Relaxed structures from a DFT study of a free-standing 0.66 nm thick (100) film of TaP (I41md); 4 atomic layers

They can include metastable forms, forms that only their symmetry keeps from distorting, and reference structures, such as a clean host or a free molecule. Many lattices were held, and may come from another functional.

A film (8 P and 8 Ta atoms), relaxed in PBEsol:
16
Lattice="3.3248 0 0 0 11.3964 0 0 0 20" pbc="T T F"
P 0 1.818 7.384
P 1.662 10.205 7.492
Ta 1.662 5.988 7.744
Ta 0 8.394 7.774
Ta 1.662 2.884 8.944
Ta 0 11.36 8.991
P 0 4.858 9.181
P 1.662 7.646 9.454
P 0 1.948 10.546
P 1.662 10.556 10.819
Ta 1.662 5.662 11.009
Ta 0 8.582 11.056
Ta 1.662 2.696 12.226
Ta 0 0.29 12.256
P 0 4.507 12.508
P 1.662 7.516 12.616

A film (8 P and 8 Ta atoms), relaxed in r2SCAN:
16
Lattice="3.3248 0 0 0 11.3964 0 0 0 20" pbc="T T F"
P 0 1.837 7.363
P 1.662 10.198 7.44
Ta 1.662 5.987 7.735
Ta 0 8.385 7.754
Ta 1.662 2.881 8.937
Ta 0 11.368 8.955
P 0 4.859 9.182
P 1.662 7.636 9.448
P 0 1.938 10.552
P 1.662 10.557 10.818
Ta 1.662 5.67 11.045
Ta 0 8.579 11.063
Ta 1.662 2.687 12.246
Ta 0 0.289 12.265
P 0 4.5 12.56
P 1.662 7.536 12.637
